Relaxed structures: Fm-3m RbCl(100) on Pnma SrH2(001)

6 cells of RbCl(100) on 5 of SrH2(001), with [001] along [100]; the film is strained by −2.6% and −3.6% in the plane and +0.7% along its normal. The learned potential PET-MAD placed the film on the substrate, for up to three pairs of terminations. DFT then relaxed up to 6 Å on each side of the interface, with the rest of the substrate held and the rest of the film rigid, and the same atoms of each slab alone.

The interface (36 Cl, 100 H, 36 Rb and 50 Sr atoms), relaxed in r2SCAN+rVV10:
222
Lattice="0 6.319 0 -19.1566 0 0 0 0 50.4" pbc="T T F"
H -18.191 6.107 7.42
H -14.36 6.107 7.42
H -10.528 6.107 7.42
H -6.697 6.107 7.42
H -2.866 6.107 7.42
Sr -16.281 4.748 7.814
Sr -12.449 4.748 7.814
Sr -8.618 4.748 7.814
Sr -4.787 4.748 7.814
Sr -0.955 4.748 7.814
H -16.283 2.343 7.87
H -12.452 2.343 7.87
H -8.62 2.343 7.87
H -4.789 2.343 7.87
H -0.958 2.343 7.87
H -18.199 4.014 9.054
H -14.368 4.014 9.054
H -10.537 4.014 9.054
H -6.705 4.014 9.054
H -2.874 4.014 9.054
Sr -18.198 1.609 9.208
Sr -14.366 1.609 9.208
Sr -10.535 1.609 9.208
Sr -6.704 1.609 9.208
Sr -2.872 1.609 9.208
H -16.286 6.146 9.835
H -12.455 6.146 9.835
H -8.623 6.146 9.835
H -4.792 6.146 9.835
H -0.961 6.146 9.835
H -16.285 3.001 10.838
H -12.454 3.001 10.838
H -8.622 3.001 10.838
H -4.791 3.001 10.838
H -0.96 3.001 10.838
Sr -18.198 4.798 11.31
Sr -14.367 4.798 11.31
Sr -10.536 4.798 11.31
Sr -6.704 4.798 11.31
Sr -2.873 4.798 11.31
H -18.199 0.925 11.584
H -14.367 0.925 11.584
H -10.536 0.925 11.584
H -6.705 0.925 11.584
H -2.873 0.925 11.584
H -16.283 5.398 12.608
H -12.452 5.398 12.608
H -8.62 5.398 12.608
H -4.789 5.398 12.608
H -0.958 5.398 12.608
Sr -16.283 1.513 12.91
Sr -12.452 1.513 12.91
Sr -8.62 1.513 12.91
Sr -4.789 1.513 12.91
Sr -0.958 1.513 12.91
H -18.199 3.328 13.388
H -14.367 3.328 13.388
H -10.536 3.328 13.388
H -6.705 3.328 13.388
H -2.873 3.328 13.388
H -18.199 0.169 14.435
H -14.367 0.169 14.435
H -10.536 0.169 14.435
H -6.705 0.169 14.435
H -2.873 0.169 14.435
Sr -16.283 4.673 14.913
Sr -12.452 4.673 14.913
Sr -8.62 4.673 14.913
Sr -4.789 4.673 14.913
Sr -0.958 4.673 14.913
H -16.283 2.239 15.215
H -12.452 2.239 15.215
H -8.62 2.239 15.215
H -4.789 2.239 15.215
H -0.958 2.239 15.215
H -18.199 4.08 16.251
H -14.367 4.08 16.251
H -10.536 4.08 16.251
H -6.705 4.08 16.251
H -2.873 4.08 16.251
Sr -18.199 1.646 16.553
Sr -14.367 1.646 16.553
Sr -10.536 1.646 16.553
Sr -6.705 1.646 16.553
Sr -2.873 1.646 16.553
H -16.283 6.15 17.031
H -12.452 6.15 17.031
H -8.62 6.15 17.031
H -4.789 6.15 17.031
H -0.958 6.15 17.031
H -16.283 2.991 18.078
H -12.452 2.991 18.078
H -8.62 2.991 18.078
H -4.789 2.991 18.078
H -0.958 2.991 18.078
Sr -18.199 4.806 18.556
Sr -14.367 4.806 18.556
Sr -10.536 4.806 18.556
Sr -6.705 4.806 18.556
Sr -2.873 4.806 18.556
H -18.199 0.921 18.858
H -14.367 0.921 18.858
H -10.536 0.921 18.858
H -6.705 0.921 18.858
H -2.873 0.921 18.858
H -12.452 5.418 19.829
H -16.288 5.377 19.927
H -8.616 5.377 19.927
H -4.794 5.399 19.888
H -0.953 5.399 19.888
Sr -16.278 1.509 20.193
Sr -12.452 1.511 20.167
Sr -8.625 1.509 20.193
Sr -4.802 1.526 20.163
Sr -0.946 1.526 20.163
H -18.185 3.337 20.676
H -14.365 3.325 20.688
H -10.54 3.325 20.688
H -6.719 3.337 20.676
H -2.874 3.302 20.76
H -14.408 0.187 21.615
H -10.497 0.187 21.615
H -2.874 0.242 21.551
H -18.175 0.131 21.712
H -6.73 0.131 21.712
Sr -12.453 4.682 22.083
Sr -4.807 4.728 22.205
Sr -0.941 4.728 22.205
Sr -16.258 4.662 22.285
Sr -8.647 4.661 22.285
H -16.29 2.259 22.523
H -12.453 2.305 22.455
H -8.615 2.259 22.523
H -4.889 2.318 22.459
H -0.86 2.318 22.459
Sr -2.874 1.77 23.531
H -2.874 4.146 23.53
H -14.223 4.023 23.617
H -10.682 4.023 23.617
H -12.453 0.03 23.745
Sr -14.323 1.579 23.718
Sr -10.582 1.579 23.718
Sr -18.184 1.448 23.799
Sr -6.721 1.447 23.799
H -18.256 3.967 23.757
H -6.649 3.967 23.757
H -4.64 0.134 24.004
H -1.109 0.134 24.005
H -16.206 0.06 24.099
H -8.7 0.059 24.099
Rb -12.453 4.215 25.929
Cl -15.725 2.957 26.276
Cl -9.18 2.956 26.277
Rb -2.874 6.016 26.348
Cl -12.453 1.054 26.491
Cl -2.874 2.84 26.478
Rb -18.894 3.876 26.495
Rb -6.01 3.873 26.495
Cl -18.713 0.698 26.711
Cl -6.192 0.695 26.71
Rb -15.611 6.142 26.747
Rb -9.295 6.141 26.746
Cl -12.449 3.814 29.549
Cl -2.871 0.143 29.745
Rb -15.621 3.401 29.69
Rb -9.277 3.402 29.689
Rb -12.45 0.63 29.761
Rb -2.871 3.313 29.753
Cl -18.818 3.642 29.788
Cl -6.08 3.641 29.788
Cl -15.636 0.253 29.906
Cl -9.264 0.254 29.906
Rb -18.853 0.473 29.863
Rb -6.046 0.473 29.863
Cl -18.835 0.375 33.082
Rb -15.643 0.375 33.082
Cl -12.45 0.375 33.082
Rb -9.257 0.375 33.082
Cl -6.064 0.375 33.082
Rb -2.871 0.375 33.082
Rb -18.835 3.534 33.082
Cl -15.643 3.534 33.082
Rb -12.45 3.534 33.082
Cl -9.257 3.534 33.082
Rb -6.064 3.534 33.082
Cl -2.871 3.534 33.082
Rb -18.835 0.375 36.38
Cl -15.643 0.375 36.38
Rb -12.45 0.375 36.38
Cl -9.257 0.375 36.38
Rb -6.064 0.375 36.38
Cl -2.871 0.375 36.38
Cl -18.835 3.534 36.38
Rb -15.643 3.534 36.38
Cl -12.45 3.534 36.38
Rb -9.257 3.534 36.38
Cl -6.064 3.534 36.38
Rb -2.871 3.534 36.38
Cl -18.828 0.383 39.692
Rb -15.633 0.383 39.681
Cl -12.442 0.383 39.692
Rb -9.247 0.383 39.681
Cl -6.057 0.383 39.692
Rb -2.862 0.383 39.681
Rb -18.825 3.542 39.681
Cl -15.635 3.543 39.692
Rb -12.44 3.542 39.681
Cl -9.249 3.543 39.692
Rb -6.054 3.542 39.681
Cl -2.864 3.543 39.692
Rb -18.833 0.38 42.961
Cl -15.641 0.381 42.961
Rb -12.448 0.38 42.961
Cl -9.255 0.381 42.961
Rb -6.062 0.38 42.961
Cl -2.87 0.381 42.961
Cl -18.834 3.541 42.961
Rb -15.641 3.539 42.961
Cl -12.448 3.541 42.961
Rb -9.255 3.539 42.961
Cl -6.063 3.541 42.961
Rb -2.869 3.539 42.961

The strained slab of Fm-3m RbCl(100) alone (36 Cl and 36 Rb atoms), relaxed in r2SCAN+rVV10:
72
Lattice="0 6.319 0 -19.1566 0 0 0 0 30.24" pbc="T T F"
Cl -18.841 0.398 6.905
Rb -15.646 0.403 6.903
Cl -12.452 0.388 6.914
Rb -9.26 0.384 6.906
Cl -6.068 0.395 6.901
Rb -2.877 0.395 6.906
Rb -12.439 3.548 6.894
Cl -9.25 3.549 6.892
Rb -6.065 3.549 6.882
Rb -18.826 3.557 6.893
Cl -15.634 3.566 6.891
Cl -2.868 3.555 6.897
Rb -18.836 0.392 10.178
Cl -15.641 0.412 10.168
Rb -12.447 0.401 10.186
Cl -9.257 0.391 10.169
Rb -6.064 0.395 10.178
Cl -2.874 0.395 10.172
Cl -18.828 3.554 10.168
Rb -15.635 3.57 10.171
Cl -12.444 3.561 10.167
Rb -9.253 3.554 10.169
Cl -6.062 3.562 10.163
Rb -2.866 3.557 10.172
Cl -18.837 0.398 13.478
Rb -15.644 0.398 13.478
Cl -12.451 0.398 13.478
Rb -9.259 0.398 13.478
Cl -6.066 0.398 13.478
Rb -2.873 0.398 13.478
Rb -18.837 3.558 13.478
Cl -15.644 3.558 13.478
Rb -12.451 3.558 13.478
Cl -9.259 3.558 13.478
Rb -6.066 3.558 13.478
Cl -2.873 3.558 13.478
Rb -18.837 0.398 16.776
Cl -15.644 0.398 16.776
Rb -12.451 0.398 16.776
Cl -9.259 0.398 16.776
Rb -6.066 0.398 16.776
Cl -2.873 0.398 16.776
Cl -18.837 3.558 16.776
Rb -15.644 3.558 16.776
Cl -12.451 3.558 16.776
Rb -9.259 3.558 16.776
Cl -6.066 3.558 16.776
Rb -2.873 3.558 16.776
Cl -18.829 0.407 20.088
Rb -15.634 0.406 20.078
Cl -12.444 0.407 20.088
Rb -9.249 0.406 20.078
Cl -6.058 0.407 20.088
Rb -2.863 0.406 20.078
Rb -18.827 3.565 20.078
Cl -15.636 3.566 20.088
Rb -12.442 3.565 20.078
Cl -9.251 3.566 20.088
Rb -6.056 3.565 20.078
Cl -2.865 3.566 20.088
Rb -18.835 0.403 23.357
Cl -15.643 0.404 23.358
Rb -12.45 0.403 23.357
Cl -9.257 0.404 23.358
Rb -6.064 0.403 23.357
Cl -2.872 0.404 23.358
Cl -18.835 3.564 23.358
Rb -15.642 3.563 23.357
Cl -12.45 3.564 23.358
Rb -9.257 3.563 23.357
Cl -6.064 3.564 23.358
Rb -2.871 3.563 23.357
